Relaxed point defects in NaBaSn (Imm2)

Each is one defect in a periodic cell, named by the atoms that it adds and removes. Nearby atoms may have rearranged, and its site needn't be the most stable one. Unless it was free, the lattice is the bulk crystal's, which may come from another functional.

One interstitial H atom (Ba12HNa12Sn12), relaxed in r2SCAN with the lattice free:
37
Lattice="0 -8.1137 0 0 -8.1137 9.4057 -16.5886 -16.2274 0" pbc="T T T"
Na -0.006 -6.263 0.011
Na -0.006 -1.834 0.011
H -0.006 -4.048 0.166
Sn -13.795 -22.803 1.572
Sn -13.795 -17.749 1.572
Sn -8.3 -14.654 1.567
Sn -8.3 -9.67 1.567
Sn -2.806 -9.635 1.572
Sn -2.806 -6.575 1.572
Ba -0.006 -4.048 2.74
Ba -11.082 -20.276 2.886
Ba -5.519 -12.162 2.886
Ba -0.006 -8.105 3.427
Ba -11.063 -16.219 3.455
Ba -5.538 -16.219 3.455
Na -13.837 -22.004 4.693
Na -13.837 -18.548 4.693
Na -8.3 -18.534 4.702
Na -8.3 -13.904 4.702
Na -2.764 -13.89 4.693
Na -2.764 -10.434 4.693
Sn -0.006 -10.591 6.174
Sn -0.006 -5.62 6.174
Sn -11.08 -21.826 6.277
Sn -11.08 -18.726 6.277
Sn -5.521 -18.726 6.277
Sn -5.521 -13.712 6.277
Ba -13.865 -24.333 7.591
Ba -8.3 -16.219 7.608
Ba -2.736 -16.219 7.591
Ba -8.3 -20.276 8.146
Ba -14.062 -28.39 8.277
Ba -2.539 -12.162 8.277
Na -11.085 -26.101 9.385
Na -11.085 -22.564 9.385
Na -5.516 -17.987 9.385
Na -5.516 -14.451 9.385

One interstitial H atom (Ba16HNa16Sn16, charge +1), relaxed in r2SCAN:
49
Lattice="0 -8.0871 -9.4075 0 8.0871 -9.4075 11.0916 -8.0871 0" pbc="T T T"
Sn 2.763 -1.539 -17.251
Sn 8.329 -6.523 -17.242
Ba 5.544 -4.023 -15.908
Ba 0.002 -0.046 -15.411
Na 8.251 -5.811 -14.163
Na 2.789 -5.783 -14.115
Na 2.767 -2.289 -14.126
Na 8.309 -2.293 -14.115
Sn 11.07 -10.557 -12.571
Sn 10.948 -5.519 -12.608
Sn 5.568 -5.592 -12.522
Sn 5.548 -2.487 -12.537
H 1.471 2.086 -11.749
Ba 2.762 -8.08 -11.199
Ba 8.281 -8.114 -11.188
Ba 2.889 -0.098 -11.171
Ba 8.314 0.019 -11.189
Ba 8.321 -12.127 -10.656
Ba 2.779 -4.048 -10.662
Ba 8.295 -4.021 -10.587
Ba 2.857 4.074 -10.59
Na 0.041 1.759 -9.459
Na 5.551 -9.804 -9.399
Na 11.077 -9.803 -9.431
Na 0.011 -6.338 -9.408
Na 5.554 -6.33 -9.394
Na 5.563 -1.779 -9.381
Na 11.08 -1.774 -9.411
Na 5.564 1.746 -9.398
Sn 8.354 -6.534 -7.851
Sn 2.782 1.554 -7.855
Sn 8.315 -9.639 -7.833
Sn 2.781 -6.513 -7.821
Sn 2.773 -1.561 -7.839
Sn 8.311 -1.543 -7.837
Ba 0.028 -3.998 -6.576
Ba 5.522 -4.057 -6.483
Ba 11.085 -4.059 -6.499
Ba 5.56 -8.081 -5.952
Ba 0.021 0.011 -5.971
Ba 5.548 -0.003 -5.956
Na 8.316 -5.794 -4.708
Na 2.784 -2.29 -4.709
Na 8.295 -2.297 -4.714
Na 2.737 -5.802 -4.648
Sn 5.534 -5.601 -3.128
Sn 0.007 -2.531 -3.145
Sn 5.538 -2.477 -3.126
Sn 0 2.49 -3.134

One interstitial H atom (Ba16HNa16Sn16, charge -1), relaxed in r2SCAN:
49
Lattice="0 -8.0871 -9.4075 0 8.0871 -9.4075 11.0916 -8.0871 0" pbc="T T T"
Sn 8.329 -6.532 -17.232
Sn 2.791 -1.569 -17.24
Ba 5.576 -4.031 -15.895
Ba 0.029 -0.004 -15.372
Na 2.792 -5.882 -14.096
Na 8.318 -5.818 -14.118
Na 2.799 -2.317 -14.102
Na 8.366 -2.253 -14.112
Sn 5.576 -5.523 -12.529
Sn 0.012 -2.428 -12.54
Sn 5.591 -2.427 -12.535
Sn 0.005 2.427 -12.538
Ba 2.783 -8.098 -11.316
Ba 8.313 -8.081 -11.196
Ba 2.795 -0.002 -11.228
Ba 8.356 0.004 -11.185
Ba 2.797 -4.031 -10.663
Ba 2.798 4.018 -10.66
Ba 8.346 -12.129 -10.646
Ba 8.349 -4.044 -10.647
Na 5.55 -9.849 -9.416
Na 0.042 -6.333 -9.413
Na 5.55 -6.331 -9.413
Na 0.005 -1.723 -9.4
Na 5.571 -1.729 -9.395
Na 0.011 1.727 -9.398
Na 5.579 1.73 -9.383
Na 0.028 6.329 -9.411
Sn 2.786 -1.58 -7.919
Sn 2.793 1.567 -7.919
Sn 8.347 -9.638 -7.828
Sn 2.798 -6.529 -7.84
Sn 8.353 -6.535 -7.835
Sn 8.31 -1.548 -7.814
Ba 0.006 -4.051 -6.493
Ba 5.577 -4.052 -6.494
Ba 0.005 4.05 -6.49
Ba 5.575 -8.088 -5.962
Ba 0.227 -0.002 -5.824
Ba 5.356 -0.006 -5.837
Na 2.796 -5.764 -4.703
Na 8.364 -5.834 -4.707
Na 8.323 -2.271 -4.703
Na 2.791 -2.21 -4.693
H 2.781 -0.004 -4.515
Sn 5.584 -5.666 -3.123
Sn 0.021 -2.562 -3.123
Sn 5.575 -2.573 -3.131
Sn 0.011 2.561 -3.12

One interstitial C atom (Ba16CNa16Sn16), loosely relaxed in r2SCAN:
49
Lattice="0 -8.0871 -9.4075 0 8.0871 -9.4075 11.0916 -8.0871 0" pbc="T T T"
Sn 8.321 -6.566 -17.208
Sn 2.795 -1.556 -17.229
Ba 5.458 -4.002 -15.917
C 8.313 -8.097 -15.569
Ba 11.087 -8.087 -15.254
Na 8.33 -6.006 -14.127
Na 2.784 -5.839 -14.093
Na 8.309 -2.485 -14.127
Na 2.776 -2.257 -14.083
Sn 5.571 -5.526 -12.555
Sn 11.081 -10.648 -12.537
Sn 11.073 -5.527 -12.527
Sn 5.56 -2.436 -12.532
Ba 8.292 -0.006 -11.394
Ba 8.323 -8.093 -11.285
Ba 2.753 -8.086 -11.176
Ba 2.738 0.002 -11.179
Ba 2.783 -4.045 -10.661
Ba 2.787 4.046 -10.662
Ba 8.324 -12.158 -10.609
Ba 8.325 -4.016 -10.613
Na 5.548 -9.839 -9.445
Na 11.07 -9.84 -9.429
Na 0.026 -6.369 -9.366
Na 5.553 -6.339 -9.447
Na 11.069 -6.335 -9.422
Na 5.499 -1.706 -9.38
Na 5.502 1.707 -9.38
Na 0.023 6.362 -9.371
Sn 8.317 -9.65 -7.865
Sn 8.316 -6.532 -7.866
Sn 2.802 -6.529 -7.829
Sn 2.72 -1.55 -7.834
Sn 8.318 -1.548 -7.792
Sn 2.726 1.554 -7.841
Ba 5.464 -4.078 -6.502
Ba 0.092 -3.986 -6.486
Ba 0.091 3.991 -6.488
Ba 5.585 -8.093 -5.968
Ba 11.057 -8.089 -5.946
Ba 5.572 -0.005 -5.864
Na 2.772 -5.826 -4.679
Na 8.308 -5.607 -4.718
Na 2.792 -2.24 -4.677
Na 8.327 -2.09 -4.715
Sn 5.557 -5.647 -3.118
Sn 11.083 -5.65 -3.096
Sn 5.579 -2.556 -3.145
Sn 0 -2.438 -3.105

One interstitial C atom (Ba16CNa16Sn16, charge +2), loosely relaxed in r2SCAN:
49
Lattice="0 -8.0871 -9.4075 0 8.0871 -9.4075 11.0916 -8.0871 0" pbc="T T T"
Sn 2.747 -1.603 -17.3
Sn 8.342 -6.558 -17.232
Ba 5.493 -3.953 -15.897
Ba 11.074 -8.095 -15.389
Na 8.353 -5.773 -14.162
Na 2.716 -5.819 -14.124
Na 2.768 -2.116 -14.103
Na 8.276 -2.122 -14.144
Sn 11.041 -10.601 -12.529
Sn 5.525 -5.937 -12.538
Sn 11.071 -5.561 -12.523
Sn 5.533 -1.712 -12.498
C 5.538 -8.083 -12.293
Ba 8.438 -8.066 -11.251
Ba 2.628 -8.142 -11.223
Ba 8.452 -0.001 -11.156
Ba 2.614 0.002 -11.137
Ba 2.845 -3.97 -10.652
Ba 8.19 -3.966 -10.7
Ba 2.836 3.938 -10.698
Ba 8.274 -12.214 -10.643
Na 5.528 -9.751 -9.483
Na 5.526 -6.558 -9.521
Na 11.044 -9.867 -9.39
Na 0.039 -6.307 -9.398
Na 11.052 -6.221 -9.398
Na 11.081 -1.865 -9.392
Na 5.524 -1.539 -9.351
Na 5.549 1.657 -9.376
Sn 8.294 -9.668 -7.917
Sn 2.766 -6.548 -7.897
Sn 8.316 -6.538 -7.899
Sn 2.745 -1.572 -7.779
Sn 8.301 -1.596 -7.789
Sn 2.749 1.551 -7.826
Ba 5.514 -4.141 -6.653
Ba 0.004 -4.05 -6.511
Ba 11.09 -4.045 -6.474
Ba 5.531 -8.097 -6.197
Ba 11.073 -8.085 -5.991
Ba 5.537 0.116 -6.033
Na 2.79 -5.974 -4.716
Na 8.274 -5.905 -4.708
Na 2.731 -2.294 -4.736
Na 8.311 -2.305 -4.733
Sn 11.082 -10.606 -3.118
Sn 5.54 -6.337 -3.098
Sn 5.534 -2.128 -3.141
Sn 0.022 2.518 -3.097

One interstitial P atom (Ba16Na16PSn16, charge -3), relaxed in r2SCAN:
49
Lattice="0 -8.0871 -9.4075 0 8.0871 -9.4075 11.0916 -8.0871 0" pbc="T T T"
Sn 8.313 -6.471 -17.229
Sn 2.79 -2.224 -17.176
Ba 5.726 -4.001 -15.785
Ba 0.093 -0.01 -15.401
Na 8.394 -5.806 -14.109
Na 8.399 -2.194 -14.1
Na 8.399 -9.943 -13.999
Na 2.805 -5.603 -14.042
Na 2.811 -2.39 -14.043
Sn 0.108 2.529 -12.632
Sn 0.019 -2.438 -12.522
Sn 5.573 -5.664 -12.447
Sn 5.575 -2.342 -12.447
Ba 2.836 -8.026 -11.301
Ba 2.831 0.024 -11.303
Ba 8.191 -7.927 -11.105
Ba 8.183 -0.075 -11.097
Ba 3.048 4.082 -10.985
Ba 8.177 -12.09 -10.794
Ba 8.349 -3.999 -10.741
Ba 2.793 -4.001 -10.59
Na 10.987 -14.473 -9.481
Na 10.989 -9.706 -9.495
Na 0.128 1.961 -9.453
Na 0.128 6.221 -9.457
Na 5.479 -9.717 -9.364
Na 5.48 1.696 -9.354
Na 5.472 -5.996 -9.223
Na 5.46 -2.018 -9.218
Sn 2.66 -1.339 -7.956
Sn 2.672 -6.663 -7.95
Sn 8.324 -9.605 -7.811
Sn 8.362 -6.497 -7.815
Sn 8.355 -1.505 -7.801
Sn 2.802 2.309 -7.767
P 3.347 -3.984 -7.385
Ba 0.184 -3.998 -6.613
Ba 10.933 -3.997 -6.413
Ba 5.472 -8.191 -6.013
Ba 6.085 -4.002 -5.999
Ba 0.09 0.111 -5.993
Ba 5.476 0.184 -5.996
Na 2.934 -5.694 -4.917
Na 2.94 -2.314 -4.912
Na 8.399 -6.161 -4.597
Sn 0.12 -2.436 -3.232
Sn 5.609 -6.14 -3.104
Sn 5.61 -1.897 -3.101
Sn 0.014 2.531 -3.104

One interstitial P atom (Ba16Na16PSn16, charge -1), relaxed in r2SCAN:
49
Lattice="0 -8.0871 -9.4075 0 8.0871 -9.4075 11.0916 -8.0871 0" pbc="T T T"
Sn 8.31 -6.489 -17.227
Sn 2.802 -2.112 -17.195
Ba 5.719 -3.995 -15.838
Ba 0.089 0 -15.359
Na 8.422 -5.775 -14.12
Na 2.808 -2.436 -14.072
Na 8.395 -2.237 -14.105
Na 8.413 -10.141 -14.005
Na 2.812 -5.688 -14.035
Sn 0.085 2.525 -12.607
Sn 5.604 -5.562 -12.476
Sn 5.588 -2.46 -12.47
Sn 0.034 -2.44 -12.5
Ba 2.801 0.074 -11.316
Ba 2.797 -8.115 -11.232
Ba 8.216 -7.986 -11.132
Ba 8.187 -0.036 -11.102
Ba 2.846 4.085 -10.878
Ba 8.413 -4.016 -10.683
Ba 8.356 -12.098 -10.645
Ba 2.75 -4 -10.597
Na 10.994 -9.658 -9.451
Na 11.029 -14.493 -9.439
Na 5.516 -9.854 -9.369
Na 5.474 1.813 -9.36
Na 0.13 1.861 -9.386
Na 0.072 6.26 -9.405
Na 5.457 -6.084 -9.29
Na 5.413 -1.969 -9.241
Sn 2.645 -1.217 -7.965
Sn 2.697 -6.639 -7.926
Sn 8.304 -9.614 -7.804
Sn 8.362 -6.536 -7.83
Sn 8.342 -1.495 -7.806
Sn 2.819 2.285 -7.746
P 3.281 -3.903 -7.459
Ba 0.156 -3.984 -6.609
Ba 10.988 -4.001 -6.416
Ba 6.102 -4.029 -6.325
Ba 5.489 -8.135 -5.985
Ba 5.52 0.122 -5.992
Ba 0.05 0.095 -5.924
Na 2.94 -2.329 -4.968
Na 2.929 -5.584 -4.94
Na 8.411 -5.963 -4.59
Sn 0.083 -2.448 -3.218
Sn 5.622 -5.602 -3.117
Sn 5.628 -2.415 -3.136
Sn 0.025 2.521 -3.081

One interstitial P atom (Ba16Na16PSn16, charge -2, atomic moments summing to 0.3 μB), loosely relaxed in r2SCAN:
49
Lattice="0 -8.0871 -9.4075 0 8.0871 -9.4075 11.0916 -8.0871 0" pbc="T T T"
Sn 8.308 -6.483 -17.227
Sn 2.795 -2.103 -17.187
Ba 5.706 -3.997 -15.819
Ba 0.079 0 -15.37
Na 8.41 -5.779 -14.112
Na 2.816 -2.422 -14.064
Na 8.396 -2.221 -14.097
Na 8.419 -10.112 -14.005
Na 2.814 -5.68 -14.033
Sn 0.086 2.511 -12.609
Sn 5.598 -5.615 -12.465
Sn 0.044 -2.424 -12.503
Sn 5.59 -2.408 -12.462
Ba 2.835 -8.094 -11.268
Ba 2.834 0.065 -11.345
Ba 8.176 -7.985 -11.153
Ba 8.148 -0.031 -11.133
Ba 2.886 4.082 -10.864
Ba 8.331 -12.098 -10.668
Ba 8.394 -4.012 -10.694
Ba 2.776 -4 -10.592
Na 11.017 -14.514 -9.452
Na 10.995 -9.653 -9.468
Na 5.504 -9.823 -9.375
Na 5.475 1.781 -9.369
Na 0.12 1.862 -9.413
Na 0.076 6.273 -9.42
Na 5.462 -6.086 -9.29
Na 5.418 -1.961 -9.255
Sn 2.642 -1.235 -7.971
Sn 2.689 -6.651 -7.931
Sn 8.307 -9.612 -7.803
Sn 8.362 -6.528 -7.827
Sn 8.341 -1.492 -7.811
Sn 2.813 2.25 -7.749
P 3.287 -3.917 -7.433
Ba 0.162 -3.986 -6.602
Ba 10.989 -4.002 -6.411
Ba 6.098 -4.025 -6.271
Ba 5.499 -8.133 -5.963
Ba 5.515 0.124 -5.966
Ba 0.052 0.098 -5.943
Na 2.93 -5.602 -4.927
Na 2.938 -2.331 -4.943
Na 8.412 -5.991 -4.588
Sn 0.089 -2.422 -3.21
Sn 5.624 -5.687 -3.11
Sn 5.634 -2.33 -3.12
Sn 0.036 2.503 -3.079

One interstitial Be atom (Ba16BeNa16Sn16, charge +2), loosely relaxed in r2SCAN:
49
Lattice="0 -8.0871 -9.4075 0 8.0871 -9.4075 11.0916 -8.0871 0" pbc="T T T"
Sn 2.638 -1.532 -17.305
Sn 8.266 -6.501 -17.116
Ba 5.516 -4.01 -16.215
Ba 11.014 -8.082 -15.282
Na 8.361 -2.265 -14.193
Na 2.671 -2.227 -14.199
Na 2.811 -5.604 -14.012
Na 8.276 -5.572 -14
Sn 5.507 -2.608 -13.043
Sn 11.047 -10.593 -12.546
Sn 0.019 2.494 -12.482
Sn 5.526 -5.515 -12.292
Ba 8.303 0.072 -11.302
Ba 2.651 -8.075 -11.171
Ba 8.405 -8.121 -11.181
Ba 2.806 0.051 -11.243
Ba 2.674 -4.108 -10.659
Ba 8.288 -12.115 -10.586
Ba 8.414 -4.149 -10.622
Ba 2.809 4.053 -10.581
Na 5.583 -2.268 -10.232
Na 5.522 -9.664 -9.478
Na 11.019 -14.429 -9.357
Na 0.092 -1.754 -9.386
Na 10.94 -1.737 -9.378
Na 0.054 1.696 -9.354
Na 5.529 -6.301 -9.299
Na 5.568 1.377 -9.281
Sn 8.4 -9.617 -7.87
Sn 7.929 -1.463 -7.882
Sn 2.683 -6.534 -7.781
Sn 8.388 -6.534 -7.793
Sn 3.079 -1.547 -7.835
Be 5.496 -1.455 -7.833
Sn 2.841 1.508 -7.712
Ba 5.51 -4.205 -6.383
Ba 0.03 -4.108 -6.441
Ba -0.001 3.952 -6.45
Ba 5.538 -8.12 -5.976
Ba 0.056 -0.004 -5.869
Ba 5.577 0.213 -5.407
Na 8.289 -5.762 -4.671
Na 8.25 -2.344 -4.713
Na 2.756 -5.82 -4.644
Na 2.825 -2.327 -4.642
Sn 11.044 -5.599 -3.096
Sn 5.556 -2.555 -3.09
Sn 0.004 -2.492 -3.108
Sn 5.523 -5.674 -3.017

One interstitial Be atom (Ba16BeNa16Sn16, charge +1, atomic moments summing to 0.3 μB), loosely relaxed in r2SCAN:
49
Lattice="0 -8.0871 -9.4075 0 8.0871 -9.4075 11.0916 -8.0871 0" pbc="T T T"
Sn 2.635 -1.546 -17.265
Sn 8.296 -6.449 -17.1
Ba 5.5 -4.004 -16.017
Ba 11.016 -8.078 -15.292
Na 2.686 -2.231 -14.162
Na 8.357 -2.234 -14.176
Na 2.72 -5.644 -14.033
Na 8.33 -5.623 -14.016
Sn 5.517 -2.328 -12.898
Sn 11.018 -10.626 -12.557
Sn 0.045 2.451 -12.504
Sn 5.51 -5.338 -12.437
Ba 2.679 -8.122 -11.175
Ba 8.414 -8.143 -11.166
Ba 3.007 0.015 -11.167
Ba 8.071 0.019 -11.192
Ba 2.578 -4.146 -10.669
Ba 8.489 -4.135 -10.663
Ba 8.293 -12.136 -10.573
Ba 2.789 4.041 -10.575
Na 5.527 -2.867 -10.081
Na 10.982 -14.497 -9.376
Na 5.534 -9.738 -9.403
Na 5.541 -6.29 -9.409
Na 0.123 -1.723 -9.397
Na 10.941 -1.703 -9.411
Na 0.091 1.687 -9.378
Na 5.55 1.528 -9.189
Be 5.539 -1.391 -8.023
Sn 8.424 -9.625 -7.85
Sn 2.712 -6.523 -7.839
Sn 8.375 -6.513 -7.841
Sn 3.125 -1.511 -7.839
Sn 7.961 -1.473 -7.846
Sn 2.795 1.615 -7.699
Ba 0.011 -4.109 -6.468
Ba 11.038 -4.1 -6.485
Ba 5.54 -4.165 -6.392
Ba 5.538 -8.044 -6.054
Ba 0.074 -0.002 -5.901
Ba 5.557 0.233 -5.494
Na 2.766 -5.836 -4.661
Na 8.294 -5.844 -4.668
Na 2.84 -2.336 -4.675
Na 8.232 -2.346 -4.689
Sn 11.009 -5.653 -3.099
Sn 0.033 -2.514 -3.14
Sn 5.529 -5.589 -3.01
Sn 5.54 -2.474 -3.049

One interstitial Be atom (Ba32BeNa32Sn32), relaxed in r2SCAN:
97
Lattice="0 16.1742 0 -11.0916 8.0871 -9.4075 -11.0916 8.0871 9.4075" pbc="T T T"
Ba -11.04 12.23 -6.486
Ba -11.039 20.136 -6.486
Ba -11.127 16.168 -5.972
Ba -11.094 24.259 -5.937
Na -13.866 10.433 -4.668
Na -8.331 10.403 -4.721
Na -13.862 13.859 -4.722
Na -8.306 13.925 -4.672
Na -8.306 18.444 -4.686
Na -13.868 18.491 -4.73
Na -13.859 21.923 -4.665
Na -8.334 21.969 -4.71
Sn -5.566 5.618 -3.157
Sn -5.567 10.558 -3.158
Sn -11.086 10.563 -3.13
Sn -16.637 13.703 -3.115
Sn -11.088 13.701 -3.114
Sn -5.529 13.703 -3.127
Sn -16.641 18.649 -3.12
Sn -5.536 18.646 -3.128
Sn -11.089 18.652 -3.121
Sn -16.637 21.789 -3.125
Sn -11.085 21.791 -3.126
Sn -16.644 26.738 -3.129
Ba -2.778 16.183 -1.869
Ba -8.324 8.098 -1.796
Ba -2.774 8.098 -1.755
Ba -19.453 16.186 -1.764
Ba -13.866 16.185 -1.817
Ba -8.284 16.19 -1.763
Ba -19.411 24.272 -1.792
Ba -13.866 24.27 -1.787
Ba -2.774 4.143 -1.379
Ba -2.778 12.018 -1.372
Ba -13.87 12.125 -1.253
Ba -8.319 12.127 -1.262
Ba -19.415 20.21 -1.261
Ba -13.869 20.206 -1.254
Ba -8.318 20.209 -1.262
Ba -19.416 28.299 -1.262
Na -0.069 1.827 0.033
Na -5.538 6.329 -0.003
Na -0.002 6.327 -0.002
Na -11.094 9.842 0.005
Na -5.545 9.849 0.006
Na -0.008 9.849 0.007
Na -16.648 14.433 -0.001
Na -11.079 14.429 0
Na -5.487 14.376 0.025
Na -0.063 14.352 0.023
Na -16.653 17.929 0.008
Na -11.083 17.934 0.004
Na -5.492 17.997 0.044
Na -16.635 22.51 -0.001
Na -11.085 22.509 -0.003
Na -16.643 26.018 0.007
Be -2.765 16.184 1.541
Sn -2.779 2.321 1.626
Sn -8.32 6.527 1.575
Sn -2.773 6.506 1.572
Sn -8.325 9.653 1.575
Sn -2.775 9.673 1.572
Sn -2.772 13.869 1.619
Sn -19.443 14.611 1.57
Sn -13.864 14.611 1.559
Sn -8.287 14.611 1.573
Sn -19.445 17.742 1.572
Sn -13.866 17.739 1.56
Sn -8.295 17.742 1.573
Sn -19.407 22.7 1.576
Sn -13.862 22.695 1.567
Sn -19.409 25.826 1.578
Sn -13.866 25.83 1.571
Ba -5.608 4.147 2.922
Ba -16.652 12.146 2.907
Ba -11.08 12.146 2.908
Ba -5.607 12.053 2.92
Ba -16.649 20.23 2.908
Ba -11.083 20.228 2.909
Ba -5.516 8.083 3.436
Ba -16.668 16.167 3.428
Ba -11.068 16.169 3.426
Ba -16.633 24.254 3.436
Ba -11.102 24.256 3.437
Ba -5.535 16.173 3.472
Na -8.333 10.345 4.718
Na -13.868 10.411 4.678
Na -13.866 13.937 4.68
Na -8.302 13.873 4.701
Na -13.867 18.419 4.673
Na -8.306 18.471 4.688
Na -13.861 21.946 4.686
Na -8.331 21.998 4.731
Sn -11.104 10.561 6.275
Sn -11.073 13.706 6.251
Sn -11.074 18.645 6.25
Sn -11.105 21.789 6.279

One interstitial S atom (Ba16Na16SSn16, charge -2), loosely relaxed in r2SCAN:
49
Lattice="0 -8.0871 -9.4075 0 8.0871 -9.4075 11.0916 -8.0871 0" pbc="T T T"
Sn 8.36 -6.535 -17.246
Sn 2.797 -1.583 -17.175
Ba 5.598 -3.997 -15.879
Ba 0.012 -0.003 -15.354
Na 8.307 -5.816 -14.104
Na 2.78 -5.55 -14.098
Na 2.795 -2.243 -14.072
Na 8.374 -2.243 -14.11
Sn 11.074 -10.461 -12.531
Sn 11.065 -5.725 -12.526
Sn 5.581 -5.451 -12.519
Sn 5.613 -2.374 -12.533
Ba 2.809 -8.074 -11.155
Ba 8.267 -8.083 -11.2
Ba 2.776 0.003 -11.234
Ba 8.383 0.004 -11.177
Ba 2.793 -4.006 -10.674
Ba 8.348 -4.036 -10.65
Ba 2.795 4.017 -10.682
Ba 8.345 -12.136 -10.643
Na 5.544 -9.873 -9.414
Na 11.069 -9.817 -9.412
Na 11.075 -6.359 -9.407
Na 0.054 -6.31 -9.411
Na 5.546 -6.297 -9.408
Na 5.583 -1.745 -9.415
Na 5.576 1.734 -9.411
Na 0.047 6.312 -9.421
Sn 2.772 -1.61 -8.024
Sn 2.774 1.619 -8.019
Sn 8.321 -9.644 -7.831
Sn 2.804 -6.499 -7.764
Sn 8.324 -6.533 -7.836
Sn 8.354 -1.56 -7.83
Ba 11.077 -12.169 -6.488
Ba 5.607 -4.093 -6.471
Ba 11.077 -4.012 -6.485
Ba 5.583 -8.094 -5.944
Ba 0.213 -0.002 -5.855
Ba 5.411 -0.008 -5.921
Na 2.792 -5.847 -4.665
Na 8.368 -5.845 -4.704
Na 2.797 -2.546 -4.697
Na 8.316 -2.273 -4.686
S 2.845 -0.007 -4.573
Sn 5.607 -5.725 -3.117
Sn 11.079 -5.454 -3.124
Sn 0.005 -2.644 -3.138
Sn 5.591 -2.645 -3.121

One interstitial S atom (Ba16Na16SSn16), relaxed in r2SCAN:
49
Lattice="0 -8.0871 -9.4075 0 8.0871 -9.4075 11.0916 -8.0871 0" pbc="T T T"
Sn 2.792 -1.558 -17.306
Sn 8.326 -6.535 -17.178
Ba 5.531 -4.009 -16.022
Ba 0.034 0.001 -15.368
Na 2.725 -5.698 -14.109
Na 8.319 -5.738 -14.096
Na 2.836 -2.212 -14.089
Na 8.246 -2.227 -14.081
Sn 5.516 -5.281 -12.677
Sn 0.029 -2.491 -12.53
Sn 0.018 2.496 -12.522
Sn 5.549 -1.986 -12.413
S 5.606 -8.101 -11.917
Ba 2.63 -8.081 -11.243
Ba 8.546 -8.085 -11.199
Ba 2.661 0 -11.113
Ba 8.415 0.002 -11.124
Ba 8.302 -12.214 -10.634
Ba 2.795 -3.966 -10.639
Ba 8.304 -3.96 -10.637
Ba 2.794 3.966 -10.637
Na 5.56 -9.743 -9.617
Na 5.56 -6.442 -9.62
Na 0.006 -6.29 -9.374
Na 0.004 -1.816 -9.356
Na 0.006 1.817 -9.35
Na 0.004 6.299 -9.379
Na 5.542 -1.61 -9.302
Na 5.543 1.612 -9.297
Sn 8.314 -9.657 -7.873
Sn 2.794 -6.527 -7.902
Sn 8.314 -6.519 -7.877
Sn 2.763 -1.556 -7.757
Sn 8.324 -1.549 -7.764
Sn 2.767 1.557 -7.765
Ba 5.528 -4.077 -6.626
Ba 11.067 -12.14 -6.45
Ba 11.065 -4.031 -6.456
Ba 5.555 -8.089 -6.134
Ba 11.074 -8.085 -5.939
Ba 5.542 -0.007 -5.784
Na 2.831 -5.875 -4.689
Na 8.237 -5.848 -4.678
Na 2.731 -2.388 -4.695
Na 8.334 -2.347 -4.682
Sn 5.535 -2.828 -3.28
Sn 11.059 -10.581 -3.116
Sn 11.056 -5.583 -3.111
Sn 5.532 -6.11 -3.003

One interstitial Zn atom (Ba16Na16Sn16Zn, charge +2), loosely relaxed in r2SCAN:
49
Lattice="0 -8.0871 -9.4075 0 8.0871 -9.4075 11.0916 -8.0871 0" pbc="T T T"
Sn 8.453 -6.238 -17.281
Sn 2.655 -1.599 -17.275
Ba 5.588 -4.101 -15.876
Ba 0.021 0.067 -15.313
Na 2.829 -5.747 -14.228
Na 8.284 -5.851 -14.111
Na 8.31 -2.354 -14.1
Na 2.764 -2.339 -14.148
Sn 0.045 -2.437 -12.573
Sn 5.566 -5.651 -12.515
Sn 11.081 -5.575 -12.544
Sn 5.545 -2.583 -12.505
Ba 2.983 -0.071 -11.273
Ba 2.697 -8.092 -11.211
Ba 8.083 -0.052 -11.217
Ba 8.494 -8.035 -11.143
Ba 8.507 -12.021 -10.746
Ba 2.791 -4.119 -10.675
Ba 8.331 -4.089 -10.632
Ba 2.582 4.095 -10.62
Na 5.554 2.679 -9.951
Na 0.018 -6.296 -9.542
Na 5.534 -9.864 -9.415
Na 5.607 -6.417 -9.438
Na 0.107 -1.742 -9.405
Na 10.921 -1.582 -9.384
Na 5.384 -1.837 -9.336
Na 0.237 1.643 -9.338
Zn 6.111 0.731 -8.134
Sn 8.394 -9.623 -7.853
Sn 2.764 -6.6 -7.913
Sn 3.434 1.231 -7.935
Sn 8.486 -6.51 -7.85
Sn 2.732 -1.72 -7.69
Sn 8.047 -1.291 -7.702
Ba 5.542 -4.157 -6.546
Ba 0.001 -3.99 -6.492
Ba 10.929 -3.891 -6.488
Ba 5.556 -8.202 -6.052
Ba 0.047 -0.05 -5.847
Ba 5.394 -0.3 -5.276
Na 2.736 -5.892 -4.778
Na 8.352 -5.884 -4.725
Na 2.678 -2.589 -4.591
Na 8.276 -2.315 -4.598
Sn 5.502 -5.86 -3.425
Sn 0.064 2.545 -3.261
Sn 11.014 -10.547 -3.054
Sn 5.505 -2.875 -2.986

One interstitial Zn atom (Ba16Na16Sn16Zn), loosely relaxed in r2SCAN:
49
Lattice="0 -8.0871 -9.4075 0 8.0871 -9.4075 11.0916 -8.0871 0" pbc="T T T"
Sn 2.722 -1.555 -17.27
Sn 8.301 -5.499 -17.201
Ba 5.364 -3.974 -15.898
Ba 0.006 -0.009 -15.344
Na 8.303 -2.484 -14.257
Na 2.722 -5.855 -14.113
Na 8.293 -5.835 -14.131
Na 2.775 -2.22 -14.115
Sn 5.491 -5.614 -12.58
Sn 0.011 -2.488 -12.605
Sn 5.542 -2.478 -12.565
Sn 0.013 2.467 -12.592
Ba 8.294 -0.014 -11.451
Ba 2.667 -8.084 -11.17
Ba 2.829 0 -11.162
Ba 8.29 -8.082 -11.142
Ba 8.3 -12.019 -10.869
Ba 8.3 -4.157 -10.834
Ba 2.756 -4.042 -10.702
Ba 2.757 4.033 -10.705
Na 5.521 -9.897 -9.45
Na 10.972 -14.342 -9.397
Na 11.067 -9.897 -9.448
Na 5.52 -6.304 -9.441
Na 11.072 -6.307 -9.444
Na 5.627 -1.802 -9.399
Na 10.981 -1.821 -9.407
Na 5.648 1.831 -9.392
Sn 8.299 -9.768 -7.881
Sn 2.72 -6.537 -7.865
Sn 8.301 -6.409 -7.877
Zn 8.281 0.053 -7.928
Sn 2.798 1.548 -7.86
Sn 8.295 -2.483 -7.797
Sn 2.784 -1.554 -7.847
Ba 5.381 -4.114 -6.505
Ba 0.132 -3.973 -6.488
Ba 0.1 3.962 -6.5
Ba 5.606 -8.094 -6.051
Ba 11.005 -8.092 -6.055
Ba 5.497 -0.006 -5.919
Na 8.292 -5.64 -4.841
Na 2.778 -5.883 -4.713
Na 8.292 -2.253 -4.721
Na 2.724 -2.237 -4.686
Sn 11.049 -10.566 -3.158
Sn 5.535 -5.62 -3.157
Sn 11.054 -5.626 -3.157
Sn 5.491 -2.483 -3.186
